Relaxed point defects in Sr2Cu2MgO2S2 (I4/mmm)

Each is one defect in a periodic cell, named by the atoms that it adds and removes. Nearby atoms may have rearranged, and its site needn't be the most stable one. Unless it was free, the lattice is the bulk crystal's, which may come from another functional.

O in place of one Cu atom (Cu17Mg9O19S18Sr18, charge -3), loosely relaxed in r2SCAN:
81
Lattice="12.0003 0 0 0 12.0003 0 6.0001 6.0001 8.7922" pbc="T T T"
Mg 7.959 0.022 0.003
O 5.979 4.006 0.027
Mg 11.98 4.041 0
O 3.962 6.024 0.028
O 7.995 6.023 0.025
Mg 3.976 8.025 0.011
O 5.977 8.04 0.029
O 3.969 2.01 0.053
O 7.963 2.003 0.102
O 1.969 4.039 0.053
O 9.999 4.038 0.1
O 9.992 8.033 0.054
O 7.961 10.033 0.054
Sr 1.927 2.028 1.625
Sr 5.958 2.019 1.623
Sr 9.954 2.045 1.638
Sr 1.968 6.03 1.606
Sr 5.986 6.017 1.602
Sr 9.982 6.043 1.622
Sr 5.972 10.035 1.607
Sr 1.931 10.067 1.584
Sr 9.97 10.073 1.625
S 11.891 12.105 2.428
S 3.984 4.017 3.047
S 12.001 4.107 3.015
S 3.986 8.017 3.013
S 7.983 8.021 3.045
S 7.889 12.001 3.013
S 7.964 4.034 3.053
S 11.986 8.038 3.058
S 3.966 12.016 3.058
Cu 12.079 9.844 4.315
Cu 14.16 11.915 4.306
Cu 5.976 3.975 4.382
Cu 10.043 4.049 4.371
Cu 13.926 3.962 4.403
Cu 3.914 6.007 4.375
Cu 8.027 6.027 4.381
Cu 11.977 6.023 4.402
Cu 14.009 8.05 4.446
Cu 5.994 8.086 4.375
Cu 10.003 8.146 4.437
Cu 8.042 10.08 4.403
Cu 5.978 12.025 4.401
Cu 11.125 12.873 4.375
Cu 3.852 13.996 4.439
Cu 7.949 13.959 4.37
Cu 3.946 9.99 4.45
O 12.434 11.567 5.027
S 5.979 6.023 5.677
S 13.965 6.013 5.748
S 5.994 10.039 5.745
S 5.953 14.019 5.75
S 9.9 14.1 5.716
S 9.984 6.049 5.752
S 9.836 9.93 5.918
S 14.074 14.175 5.923
S 14.262 9.728 6.057
Sr 8.015 12.018 7.131
Sr 7.985 16.015 7.132
Sr 11.983 15.989 7.134
Sr 16.056 7.944 7.189
Sr 7.968 8.019 7.162
Sr 11.998 8.039 7.17
Sr 11.997 12.004 7.201
Sr 15.963 12.005 7.168
Sr 15.984 16.036 7.162
O 7.991 6.011 8.675
Mg 9.971 6.023 8.726
O 11.96 6.019 8.736
O 15.941 6.003 8.663
O 5.998 8.059 8.663
O 5.984 12.041 8.734
Mg 5.978 14.029 8.725
O 5.989 16.009 8.675
Mg 17.966 6.033 8.79
Mg 9.963 10.009 8.754
Mg 14.004 9.997 8.756
O 7.978 14.025 8.789
Mg 13.992 14.04 8.754
O 9.975 16.023 8.79

O in place of one Cu atom (Cu17Mg9O19S18Sr18, charge -2, atomic moments summing to 0.8 μB), loosely relaxed in r2SCAN:
81
Lattice="12.0003 0 0 0 12.0003 0 6.0001 6.0001 8.7922" pbc="T T T"
O 7.982 2.002 0.012
Mg 7.975 4 0.028
O 1.967 8.001 0.008
Mg 7.975 12.003 0.029
Mg 7.96 8.001 0.11
O 9.995 8 0.115
O 7.973 5.973 0.15
O 5.929 8 0.182
O 7.973 10.032 0.157
Sr 5.974 2.005 1.568
Sr 10.022 2.004 1.611
Sr 1.955 6.007 1.557
Sr 5.962 6.003 1.618
Sr 9.981 6 1.615
Sr 1.957 10.003 1.554
Sr 5.961 10.005 1.612
Sr 9.983 10.01 1.611
Sr 1.945 2.006 1.664
S 4.047 4.071 2.906
S 11.919 4.095 2.897
S 4.047 11.921 2.904
S 11.923 11.905 2.893
S 7.987 3.979 3.045
S 11.992 8.001 3.048
S 7.988 12.012 3.049
S 3.946 8.001 3.066
S 7.98 7.997 3.078
Cu 13.833 4.171 4.25
Cu 13.836 11.833 4.256
Cu 4.301 13.988 4.338
Cu 10.074 3.938 4.389
Cu 5.957 4.024 4.363
Cu 3.921 5.942 4.364
Cu 7.967 5.973 4.394
Cu 11.931 5.977 4.372
Cu 5.967 8.009 4.401
Cu 9.991 8.009 4.402
Cu 13.967 8.005 4.365
Cu 3.924 10.049 4.366
Cu 7.967 10.009 4.397
Cu 11.933 10.026 4.374
Cu 5.965 11.975 4.361
Cu 10.087 12.073 4.385
Cu 8.095 13.992 4.358
S 14.135 14.003 4.808
S 5.949 6 5.734
S 9.971 5.996 5.737
S 13.959 5.986 5.738
S 5.948 10.011 5.739
S 9.97 10.016 5.739
S 13.96 10.023 5.742
S 6.054 14.005 5.745
S 10.002 14.004 5.758
O 13.835 14.004 6.968
Sr 7.995 12.006 7.13
Sr 12.089 12.141 7.149
Sr 12.091 15.856 7.143
Sr 15.815 15.856 7.143
Sr 7.994 15.992 7.13
Sr 7.977 7.997 7.183
Sr 11.975 7.999 7.156
Sr 15.964 7.997 7.164
Sr 15.828 12.136 7.151
O 11.987 6.007 8.732
O 15.961 5.998 8.733
Mg 17.953 5.974 8.735
O 11.986 10 8.73
O 15.961 10.006 8.733
Mg 17.954 10.027 8.739
O 5.966 12.019 8.693
O 9.971 12.013 8.728
O 5.964 15.982 8.692
O 9.973 15.991 8.725
O 7.971 5.999 8.756
Mg 9.99 5.985 8.751
O 9.969 8.002 8.769
O 17.969 8.001 8.752
O 7.97 10.003 8.757
Mg 9.989 10.02 8.754
Mg 5.973 14.002 8.753
Mg 9.964 14.003 8.786

O in place of one Mg atom (Cu18Mg8O19S18Sr18, charge -2), loosely relaxed in r2SCAN:
81
Lattice="12.0003 0 0 0 12.0003 0 6.0001 6.0001 8.7922" pbc="T T T"
O 11.977 9.846 0.001
O 9.875 11.996 0.745
Sr 1.883 1.883 1.539
Sr 1.887 10.12 1.542
Sr 6.047 1.996 1.597
Sr 10.111 2.117 1.626
Sr 2.046 6 1.614
Sr 6.009 6.005 1.611
Sr 10.006 6.006 1.615
Sr 10.116 9.883 1.642
Sr 6.046 10.005 1.602
S 4.019 3.963 2.987
S 8.035 3.989 3.005
S 4.018 8.02 2.998
S 8.038 7.989 3.009
S 4.025 11.995 3.028
S 12.037 4.012 3.062
S 12.034 7.962 3.065
S 7.984 11.988 3.125
S 12.031 11.99 3.223
Cu 6.019 3.964 4.347
Cu 6.028 8.06 4.348
Cu 4.001 10.008 4.342
Cu 4.003 13.981 4.347
Cu 10.003 4.017 4.431
Cu 14.067 3.973 4.378
Cu 3.969 5.971 4.379
Cu 8.042 5.969 4.375
Cu 11.976 5.977 4.402
Cu 10.001 7.986 4.434
Cu 14.061 8.048 4.375
Cu 8.042 9.948 4.407
Cu 12.016 9.935 4.427
Cu 6.003 12.016 4.378
Cu 9.982 12.018 4.402
Cu 14.062 12.016 4.407
Cu 8.048 14.018 4.406
Cu 12.006 14.034 4.43
S 6.018 6.007 5.561
S 13.974 6.01 5.656
S 6.025 10.027 5.723
S 6.029 13.989 5.724
S 10.006 6.001 5.753
S 10.012 9.977 5.78
S 14.038 10.005 5.77
S 10.011 14.033 5.789
S 14.035 14.006 5.772
Sr 16.118 8.111 7.137
Sr 16.112 15.881 7.147
Sr 7.894 7.878 7.237
Sr 12.04 7.992 7.168
Sr 8.056 11.996 7.164
Sr 12.016 11.992 7.161
Sr 16.016 11.998 7.157
Sr 12.045 16 7.17
Sr 7.893 16.112 7.246
O 15.913 5.998 8.054
O 8.148 5.999 8.785
Mg 10.076 5.998 8.78
O 12.058 5.997 8.782
Mg 14.036 5.997 8.767
O 10.065 7.994 8.785
O 14.037 8.021 8.766
O 17.979 8.15 8.785
O 8.038 10.021 8.781
Mg 10.013 9.971 8.784
O 12.021 10.004 8.782
Mg 14.02 10.001 8.774
Mg 6.042 10.06 8.78
O 16.012 10.096 8.782
O 6.05 11.998 8.786
O 10.042 11.998 8.784
O 13.981 11.997 8.781
Mg 6.041 13.936 8.791
O 16.012 13.904 8.78
O 8.037 13.975 8.786
Mg 10.013 14.025 8.787
O 12.021 13.994 8.783
Mg 14.02 13.992 8.785
O 10.067 16.002 8.785
O 14.039 15.973 8.77

O in place of one Mg atom (Cu18Mg8O19S18Sr18, charge -4), loosely relaxed in r2SCAN:
81
Lattice="12.0003 0 0 0 12.0003 0 6.0001 6.0001 8.7922" pbc="T T T"
O 7.947 1.991 0.005
Mg 12.007 4.051 0.039
O 12.01 5.997 0.025
Mg 12.008 7.943 0.021
O 7.95 10 0.003
Mg 4.056 11.995 0.02
O 6.003 11.996 0.052
Mg 7.944 11.995 0.091
O 12.003 2.176 0.248
O 12.002 9.82 0.236
O 2.175 11.995 0.21
O 9.82 11.994 0.286
Sr 6.005 5.998 1.537
Sr 1.928 1.914 1.607
Sr 5.996 2.028 1.615
Sr 2.027 6.002 1.594
Sr 9.997 6 1.595
Sr 5.995 9.971 1.614
Sr 1.926 10.077 1.602
Sr 10.094 1.918 1.655
Sr 10.098 10.074 1.651
S 3.878 3.869 2.903
S 8.161 3.878 2.9
S 3.87 8.115 2.904
S 8.172 8.104 2.897
S 12.022 4.029 3.137
S 12.024 7.954 3.132
S 4.043 11.993 3.129
S 7.975 11.989 3.159
S 12.018 11.989 3.255
Cu 8.321 6.027 4.319
Cu 5.789 3.764 4.403
Cu 9.955 3.992 4.435
Cu 14.07 4.027 4.422
Cu 3.811 6.036 4.421
S 6.079 5.991 4.385
Cu 12.012 5.99 4.424
Cu 9.978 8.03 4.435
Cu 14.048 8.007 4.43
Cu 5.759 8.219 4.433
Cu 7.923 9.863 4.413
Cu 3.906 9.988 4.422
Cu 6.007 12.012 4.422
Cu 3.91 14.007 4.427
Cu 7.935 14.106 4.415
Cu 11.986 9.936 4.472
Cu 9.967 12.005 4.474
Cu 14.048 12.006 4.467
Cu 11.984 14.039 4.472
S 10.022 6 5.815
S 14.021 6.003 5.807
S 5.987 9.993 5.798
S 9.973 9.983 5.809
S 14.004 9.979 5.826
S 5.99 14.007 5.805
S 9.975 14.02 5.811
S 14.003 14.026 5.822
O 5.946 6.002 7.051
Sr 12.013 7.996 7.193
Sr 8.017 11.991 7.17
Sr 12.009 11.991 7.179
Sr 15.994 11.994 7.187
Sr 12.014 15.988 7.192
Sr 7.656 7.668 7.298
Sr 7.648 16.333 7.287
Sr 16.281 7.685 7.369
Sr 16.284 16.31 7.356
Mg 9.967 9.958 8.731
O 10.01 11.996 8.746
Mg 9.967 14.034 8.722
O 10.061 7.992 8.783
O 8.001 10.05 8.772
O 12.006 10.001 8.762
Mg 14.045 9.96 8.771
O 16.013 10.051 8.77
O 13.999 11.996 8.764
O 8.002 13.945 8.77
O 16.013 13.945 8.764
O 12.006 13.99 8.76
Mg 14.045 14.032 8.765
O 10.058 15.999 8.784

O in place of one Mg atom (Cu18Mg8O19S18Sr18, charge -3, atomic moments summing to 0.8 μB), loosely relaxed in r2SCAN:
81
Lattice="12.0003 0 0 0 12.0003 0 6.0001 6.0001 8.7922" pbc="T T T"
O 5.997 4.012 0.006
Mg 11.997 4.047 0.026
O 4.013 5.997 0.013
O 7.983 5.997 0.004
O 11.995 5.998 0.024
Mg 11.997 7.949 0.029
O 5.997 7.982 0.012
O 4.036 9.996 -0.001
Mg 4.044 11.998 0.029
O 5.996 11.999 0.025
Mg 7.947 11.998 0.027
O 12 2.157 0.167
O 12.002 9.839 0.174
O 2.155 11.996 0.174
O 9.837 11.997 0.168
Sr 1.905 1.909 1.609
Sr 10.085 1.911 1.599
Sr 5.996 2.012 1.605
Sr 1.997 5.999 1.604
Sr 9.981 5.999 1.608
Sr 5.995 9.995 1.607
Sr 1.901 10.094 1.621
Sr 10.085 10.088 1.607
Sr 5.998 5.999 1.663
S 3.918 3.913 2.942
S 8.082 3.908 2.945
S 3.913 8.078 2.942
S 8.081 8.075 2.944
S 12 4.017 3.113
S 11.996 7.968 3.119
S 4.03 11.998 3.117
S 7.98 11.991 3.115
S 12.003 11.995 3.237
Cu 6.007 3.755 4.301
Cu 3.746 6 4.302
Cu 8.239 5.987 4.307
Cu 5.978 8.247 4.303
Cu 9.971 3.981 4.422
Cu 14.031 3.988 4.422
Cu 11.987 5.988 4.418
Cu 9.957 8.022 4.425
Cu 14.027 8.021 4.423
Cu 3.964 9.967 4.422
Cu 7.995 9.952 4.425
Cu 6.011 12.018 4.418
Cu 3.97 14.036 4.422
Cu 8.01 14.018 4.425
Cu 11.978 9.957 4.472
Cu 9.972 12.006 4.468
Cu 14.044 12.01 4.469
Cu 11.986 14.027 4.468
S 5.993 6.002 4.822
S 9.994 6 5.792
S 13.993 6.001 5.79
S 5.989 10.002 5.788
S 9.969 9.984 5.815
S 14.01 9.983 5.814
S 5.991 14.004 5.794
S 9.974 14.02 5.817
S 14.011 14.022 5.816
O 6.003 5.988 7.003
Sr 11.996 8.009 7.185
Sr 8.018 11.996 7.192
Sr 11.998 11.995 7.215
Sr 15.986 11.997 7.183
Sr 11.997 15.978 7.192
Sr 7.766 7.753 7.3
Sr 16.239 7.755 7.301
Sr 7.769 16.227 7.304
Sr 16.239 16.227 7.307
O 10.04 7.999 8.788
O 13.951 7.998 8.785
O 7.998 10.04 8.788
Mg 9.971 9.972 8.784
Mg 14.023 9.971 8.783
O 15.996 10.045 8.785
O 7.999 13.958 8.791
Mg 9.972 14.023 8.789
Mg 14.023 14.024 8.789
O 15.996 13.952 8.787
O 13.952 15.997 8.788

S in place of one Sr atom (Cu18Mg9O18S19Sr17, charge +2), loosely relaxed in r2SCAN:
81
Lattice="12.0003 0 0 0 12.0003 0 6.0001 6.0001 8.7922" pbc="T T T"
O 2.079 4.115 0.01
O 2.012 7.918 0.029
Mg 0.004 7.99 0.004
O 7.885 9.922 0.011
O 0.035 9.987 0.008
O 4.084 9.99 0.027
O 2.015 11.965 0.01
Mg 4.012 11.998 0.004
Mg 12.005 11.997 0.013
O 5.996 3.95 0.153
O 8.049 6.004 0.155
Mg 3.898 8.104 0.185
Sr 2.025 2.009 1.614
Sr 6.014 1.987 1.617
Sr 9.983 2.018 1.567
Sr 10.013 5.987 1.616
Sr 9.995 9.977 1.615
Sr 6.161 5.835 1.693
Sr 1.876 5.978 1.698
Sr 1.943 10.056 1.695
Sr 6.021 10.127 1.699
S 4.067 7.935 2.852
S 4.009 4.013 3.022
S 7.988 7.994 3.024
S 11.963 12.039 3.046
S 12.016 3.999 3.074
S 12.002 8.019 3.059
S 3.978 11.999 3.06
S 8.007 11.984 3.076
S 8.062 3.939 3.179
Cu 5.955 3.976 4.403
Cu 10.057 3.952 4.388
Cu 14.07 3.976 4.418
Cu 4.01 6.034 4.37
Cu 8.024 6.044 4.405
Cu 11.974 6.075 4.41
Cu 5.967 7.987 4.368
Cu 10.01 8.008 4.406
Cu 14.043 8.011 4.407
Cu 8.026 9.931 4.419
Cu 3.99 9.95 4.407
Cu 5.925 12.027 4.408
Cu 9.944 12.012 4.427
Cu 8.05 13.945 4.389
Cu 3.99 13.992 4.404
Cu 11.995 14.058 4.427
Cu 11.962 10.169 4.523
Cu 13.836 12.041 4.521
S 6.003 5.996 5.725
S 10.003 5.96 5.744
S 14.02 6.007 5.706
S 5.995 9.982 5.701
S 14.028 9.975 5.706
S 6.041 14 5.742
S 10.047 13.956 5.737
S 9.981 9.982 5.755
S 14.019 14.02 5.758
Sr 7.92 11.98 7.125
Sr 12.023 16.085 7.121
Sr 8.006 7.961 7.157
Sr 12.028 8.01 7.156
Sr 16.013 7.988 7.157
Sr 15.99 11.973 7.158
Sr 7.997 16.004 7.194
Sr 16.037 15.996 7.156
S 11.516 12.488 7.538
O 10.241 12.074 8.414
O 11.929 13.764 8.414
O 9.983 7.977 8.744
O 14.01 7.998 8.744
Mg 10.053 9.931 8.679
Mg 13.97 10.03 8.66
O 16.002 9.991 8.746
Mg 14.072 13.948 8.683
O 16.025 14.02 8.745
O 12.013 6.013 8.786
Mg 14.004 5.988 8.763
O 6.045 8.008 8.785
Mg 6.012 9.998 8.76
O 17.989 11.989 8.787
O 15.994 17.956 8.784

S in place of one Sr atom (Cu18Mg9O18S19Sr17, charge -2), relaxed in r2SCAN:
81
Lattice="12.0003 0 0 0 12.0003 0 6.0001 6.0001 8.7922" pbc="T T T"
O 10.008 8.029 0.005
Mg 12.003 7.997 0.021
O 10.019 11.996 0.012
O 8.128 5.995 0.092
Mg 4.053 8.021 0.118
O 6.017 3.852 0.197
O 6.027 8.151 0.298
O 4.053 5.982 0.441
Sr 6.17 5.981 1.511
Sr 2.014 1.999 1.583
Sr 5.988 1.96 1.63
Sr 1.951 5.991 1.64
Sr 10.018 5.996 1.595
Sr 2.002 10.017 1.599
Sr 9.986 2 1.658
Sr 9.986 10.005 1.659
Sr 5.996 10.064 1.663
S 7.995 4.022 3.014
S 12.065 4.018 2.951
S 8.002 7.961 3.028
S 12.051 7.972 2.975
S 3.959 12 3.047
S 7.924 11.989 2.961
S 12.061 11.987 2.952
S 3.997 3.978 3.063
S 3.987 8.012 3.059
Cu 10.086 4.2 4.268
Cu 10.057 7.806 4.301
Cu 7.903 10.044 4.337
Cu 7.859 13.943 4.313
Cu 6.026 4.023 4.361
Cu 13.994 3.965 4.409
Cu 4.013 5.987 4.367
Cu 8.024 5.983 4.371
Cu 12.029 5.99 4.391
Cu 6.017 7.968 4.351
Cu 13.999 8.018 4.403
Cu 3.944 9.986 4.413
Cu 5.96 12.01 4.372
Cu 3.929 14.005 4.405
Cu 12.082 10.145 4.488
Cu 13.981 11.995 4.464
Cu 12.095 13.822 4.492
Cu 10.402 11.99 4.972
S 9.93 14.176 5.369
S 9.945 9.798 5.463
S 13.996 5.993 5.744
S 5.959 9.994 5.727
S 5.951 14.007 5.736
S 6.002 5.996 5.759
S 10.02 5.979 5.789
S 14.003 9.977 5.782
S 13.998 14.015 5.787
Sr 8.016 8.015 7.124
Sr 7.868 12.008 7.081
Sr 8.026 15.948 7.14
Sr 16.002 7.99 7.187
Sr 12.008 8.051 7.18
Sr 15.931 11.998 7.184
Sr 11.995 15.886 7.203
Sr 15.998 15.988 7.193
S 10.611 12.097 7.502
O 8.008 5.994 8.74
Mg 10.001 5.994 8.705
O 11.989 5.992 8.745
O 9.969 7.989 8.741
O 8.03 10.042 8.723
Mg 13.966 10.019 8.731
Mg 6.016 5.995 8.785
Mg 13.995 5.993 8.776
O 6.032 8 8.776
O 14.029 7.981 8.759
Mg 6.004 9.996 8.785
Mg 10.058 9.987 8.789
O 16.009 9.962 8.773
O 5.979 11.997 8.759
O 8.025 13.954 8.774
Mg 13.968 13.975 8.784
O 6.03 15.991 8.781
O 9.969 16.001 8.76
O 14.03 16.008 8.762

S in place of one Sr atom (Cu18Mg9O18S19Sr17, charge -4), relaxed in r2SCAN:
81
Lattice="12.0003 0 0 0 12.0003 0 6.0001 6.0001 8.7922" pbc="T T T"
O 2.037 0.014 0.003
O 10.032 0.007 0
O 0.043 2.019 0.005
O 4.002 2.043 0.007
O 8.069 2 0.012
Mg 8.017 12.013 0.025
Mg 12.031 12.01 0.087
O 6.05 3.871 0.192
O 6.045 8.153 0.167
O 3.904 6.02 0.631
Sr 6.092 6.019 1.371
Sr 10.031 6.026 1.504
Sr 2.039 2.035 1.616
Sr 5.983 1.995 1.649
Sr 1.921 6.007 1.648
Sr 2.06 9.999 1.6
Sr 5.989 10.042 1.613
Sr 10.022 2.036 1.728
Sr 10.018 9.997 1.679
S 7.931 4.077 2.93
S 12.034 4.088 2.922
S 7.937 7.955 2.914
S 12.058 7.957 2.929
S 12.031 12.008 2.861
S 4.029 12.015 3.039
S 7.956 12.013 2.973
S 3.99 8.065 3.134
S 3.96 3.971 3.161
Cu 7.654 6.014 4.184
Cu 5.988 3.986 4.347
Cu 9.775 4.582 4.305
Cu 9.754 7.442 4.302
Cu 6.003 8.063 4.342
Cu 7.893 10.087 4.333
Cu 13.845 3.899 4.378
Cu 4.03 6.015 4.369
Cu 11.973 5.993 4.356
Cu 14 7.843 4.395
Cu 12.291 9.718 4.414
Cu 4.01 10.069 4.389
Cu 5.995 12.009 4.36
Cu 7.913 13.92 4.376
Cu 3.904 13.954 4.389
Cu 12.012 13.744 4.604
Cu 10.79 11.602 4.713
S 9.909 9.502 5.281
S 9.916 14.533 5.301
S 6.006 6.027 5.796
S 14.002 5.97 5.779
S 6.022 10.008 5.772
S 14.111 9.959 5.802
S 5.998 14.024 5.751
S 14.028 13.997 5.806
S 10.17 6.036 6
Cu 12.942 11.884 6.1
S 10.906 11.998 6.912
Sr 8.078 12.011 7.083
Sr 16.011 12.005 7.108
Sr 8.067 16.007 7.137
Sr 8.062 8.022 7.162
Sr 16.028 7.99 7.216
Sr 12.024 8.099 7.217
Sr 11.997 15.911 7.174
Sr 16.015 16.023 7.183
O 8.053 13.995 8.642
Mg 6.045 10.019 8.746
O 8.05 10.036 8.66
Mg 14.002 10.03 8.733
Mg 10.099 10.159 8.743
O 6.011 12.019 8.694
Mg 10.094 13.874 8.738
Mg 6.049 14.014 8.703
Mg 13.993 13.992 8.696
O 16.042 14.044 8.741
Mg 10.036 6.019 8.76
O 12.023 6.021 8.789
O 16.043 9.984 8.766
O 14.147 12.011 8.774
O 6.047 16.006 8.778
O 10.002 15.993 8.786
O 14.06 16.025 8.781

S in place of one Sr atom (Cu18Mg9O18S19Sr17, charge +1, atomic moments summing to 0.8 μB), loosely relaxed in r2SCAN:
81
Lattice="12.0003 0 0 0 12.0003 0 6.0001 6.0001 8.7922" pbc="T T T"
O 2.077 4.116 0.005
O 2.013 7.916 0.022
O 7.885 9.924 0.005
O 4.085 9.988 0.022
Mg 0.008 11.993 0.009
Mg 3.91 8.091 0.119
O 6.001 3.93 0.176
O 8.071 6.001 0.176
Sr 2.018 2.002 1.616
Sr 6.011 1.976 1.631
Sr 9.988 2.013 1.586
Sr 10.025 5.991 1.631
Sr 9.999 9.985 1.616
Sr 6.156 5.845 1.701
Sr 1.881 5.978 1.693
Sr 1.956 10.045 1.677
Sr 6.023 10.12 1.694
S 4.064 7.938 2.861
S 4.007 4.013 3.019
S 7.989 7.995 3.02
S 11.975 12.027 3.019
S 8.036 3.965 3.109
S 12.019 3.995 3.056
S 12.007 8.018 3.053
S 3.981 11.994 3.055
S 8.007 11.984 3.057
Cu 5.975 3.974 4.402
Cu 10.032 4.005 4.384
Cu 14.055 3.965 4.408
Cu 4.006 6.028 4.369
Cu 8.026 6.026 4.404
Cu 11.975 6.048 4.404
Cu 5.973 7.991 4.367
Cu 10.022 8.039 4.41
Cu 14.045 8.008 4.4
Cu 3.994 9.947 4.401
Cu 8.036 9.945 4.41
Cu 5.953 12.025 4.403
Cu 9.999 12.034 4.43
Cu 3.96 13.98 4.41
Cu 7.995 13.97 4.385
Cu 11.967 14.003 4.431
Cu 11.965 10.175 4.531
Cu 13.834 12.039 4.526
S 6.002 5.999 5.723
S 14.014 6.003 5.71
S 6 9.987 5.71
S 14.031 9.971 5.708
S 9.955 14.047 5.708
S 10.003 6.001 5.752
S 9.986 9.999 5.773
S 5.999 13.999 5.752
S 14 14.016 5.774
Sr 7.946 11.994 7.103
Sr 12.007 16.055 7.103
Sr 8.013 7.973 7.155
Sr 12.032 8.022 7.168
Sr 16.009 7.992 7.166
Sr 15.979 11.97 7.167
Sr 7.997 16.006 7.177
Sr 16.027 15.989 7.155
S 11.572 12.43 7.596
O 10.239 12.055 8.452
O 11.946 13.763 8.453
Mg 10.055 9.931 8.703
Mg 13.979 10.023 8.703
Mg 14.07 13.947 8.704
Mg 10.012 5.996 8.786
O 12.011 6.01 8.778
Mg 14.003 5.984 8.763
O 6.048 8.005 8.779
O 9.977 7.976 8.753
O 14.018 7.991 8.752
Mg 6.017 9.999 8.762
O 16.011 9.984 8.752
O 5.991 11.991 8.777
Mg 6.005 13.99 8.786
O 16.025 14.025 8.753
O 6.038 15.985 8.79
O 8.016 17.963 8.791
O 15.997 17.954 8.779

S in place of one Sr atom (Cu18Mg9O18S19Sr17, charge -1, atomic moments summing to 0.8 μB), loosely relaxed in r2SCAN:
81
Lattice="12.0003 0 0 0 12.0003 0 6.0001 6.0001 8.7922" pbc="T T T"
Mg 0.003 7.996 0.001
O 10.011 11.995 0.007
Mg 4.045 3.946 0.066
O 8.108 5.995 0.112
Mg 4.04 8.054 0.142
O 6.01 3.879 0.206
O 4.083 5.989 0.33
O 6.012 8.122 0.254
Sr 6.163 5.989 1.542
Sr 2.004 1.983 1.595
Sr 6 1.962 1.64
Sr 9.982 2.004 1.613
Sr 1.949 5.994 1.64
Sr 10.012 5.999 1.592
Sr 1.993 10.025 1.609
Sr 9.984 9.997 1.619
Sr 6.002 10.047 1.658
S 3.993 3.984 3.036
S 12.039 3.997 2.999
S 3.987 8.001 3.036
S 12.034 7.985 3.005
S 7.956 11.996 3.005
S 12.033 11.993 2.973
S 8.017 3.995 3.073
S 8.022 7.99 3.076
S 3.955 11.995 3.054
Cu 10.051 4.13 4.306
Cu 10.047 7.867 4.327
Cu 7.924 13.969 4.349
Cu 5.994 4.019 4.366
Cu 14.033 3.976 4.415
Cu 4.01 5.988 4.364
Cu 8.001 5.994 4.382
Cu 12.02 5.989 4.401
Cu 5.992 7.978 4.361
Cu 14.029 8.01 4.411
Cu 3.951 9.986 4.408
Cu 7.943 10.026 4.359
Cu 12.078 9.986 4.425
Cu 5.956 12.008 4.371
Cu 3.938 13.994 4.402
Cu 12.084 13.999 4.409
Cu 13.91 12 4.475
Cu 10.447 11.982 4.741
S 9.96 9.854 5.519
S 9.96 14.126 5.474
S 13.991 5.993 5.735
S 5.964 9.993 5.726
S 5.962 14.006 5.732
S 6 5.996 5.751
S 10.019 5.988 5.772
S 14.003 9.983 5.769
S 13.993 14.011 5.774
Sr 8.012 8.014 7.149
Sr 7.871 11.997 7.073
Sr 12.012 8.047 7.195
Sr 15.996 7.994 7.174
Sr 15.923 11.995 7.179
Sr 12.001 15.915 7.21
Sr 8.017 15.961 7.159
Sr 15.993 15.985 7.179
S 10.673 12.062 7.457
Mg 9.998 5.993 8.739
Mg 13.964 10.024 8.715
Mg 13.966 13.97 8.748
Mg 6.005 5.995 8.771
O 7.998 5.995 8.755
O 11.992 5.993 8.762
Mg 13.996 5.994 8.757
O 6.029 8.002 8.778
O 9.971 7.978 8.758
O 14.02 7.987 8.758
Mg 6.003 9.995 8.774
O 16.006 9.969 8.764
O 8.035 10.051 8.755
O 5.987 11.995 8.773
O 8.033 13.941 8.775
O 16.007 14.022 8.778
O 6.029 15.989 8.78
O 9.966 16.011 8.766
O 14.021 16.003 8.761

S in place of one Sr atom (Cu18Mg9O18S19Sr17, charge -3, atomic moments summing to 0.8 μB), relaxed in r2SCAN:
81
Lattice="12.0003 0 0 0 12.0003 0 6.0001 6.0001 8.7922" pbc="T T T"
O 8.129 6.007 0.026
Mg 4.053 7.959 0.008
O 0.025 10.013 0.004
O 3.994 10.019 0.003
Mg 12.016 12.015 0.047
Mg 4.087 4.1 0.065
O 6.013 8.131 0.102
O 6.049 3.869 0.319
O 3.894 6.049 0.485
Sr 6.071 6.031 1.413
Sr 10.018 5.998 1.536
Sr 2.033 2.02 1.609
Sr 9.993 2.014 1.646
Sr 2.048 10.026 1.601
Sr 5.998 10.051 1.595
Sr 6.005 1.951 1.666
Sr 1.934 5.996 1.659
Sr 9.986 10.006 1.662
S 7.945 7.949 2.946
S 12.031 12.022 2.884
S 7.989 4.035 2.996
S 12.01 4.002 3.019
S 12.026 7.962 2.971
S 4.033 12.011 3.032
S 7.957 12.025 2.972
S 3.976 3.975 3.131
S 4.003 8.049 3.093
Cu 9.883 7.593 4.25
Cu 7.802 5.991 4.253
Cu 6.002 8.035 4.346
Cu 12.338 9.849 4.307
Cu 7.783 10.068 4.299
Cu 6.003 3.997 4.358
Cu 13.937 3.964 4.392
Cu 9.862 4.297 4.376
Cu 4.036 6.015 4.36
Cu 11.976 5.974 4.385
Cu 14.021 7.908 4.395
Cu 4.016 10.056 4.371
Cu 6.001 12.013 4.376
Cu 3.95 13.941 4.398
Cu 7.945 13.942 4.381
Cu 11.984 13.926 4.415
Cu 10.741 11.696 4.705
S 9.815 9.642 5.246
S 9.921 14.301 5.549
S 6.01 6.023 5.775
S 13.995 5.991 5.765
S 5.998 10.017 5.797
S 14.121 9.97 5.761
S 6.004 14.018 5.763
S 14.04 14.021 5.793
S 10.072 6.032 5.878
Cu 12.987 12.023 5.965
S 11.062 11.574 6.892
Sr 8.14 12.022 7.145
Sr 16.009 12.008 7.134
Sr 8.041 8.033 7.161
Sr 16.016 8.002 7.18
Sr 11.992 8.156 7.205
Sr 11.992 15.94 7.161
Sr 8.029 16.009 7.156
Sr 16.018 16.01 7.184
Mg 10.027 6.028 8.747
O 12.012 6.023 8.742
Mg 6.037 10.014 8.727
O 8.044 10.023 8.718
O 6.017 12.01 8.746
Mg 6.03 14.012 8.74
O 8.028 14.023 8.707
Mg 13.978 13.98 8.685
O 8.023 6.021 8.784
Mg 14.003 6.016 8.758
O 16.016 6.01 8.772
O 6.027 8.017 8.788
O 10.001 8.04 8.771
O 14.047 8.006 8.755
Mg 13.984 10.035 8.757
O 16.032 9.985 8.771
O 16.027 14.034 8.757
O 14.037 16.02 8.77
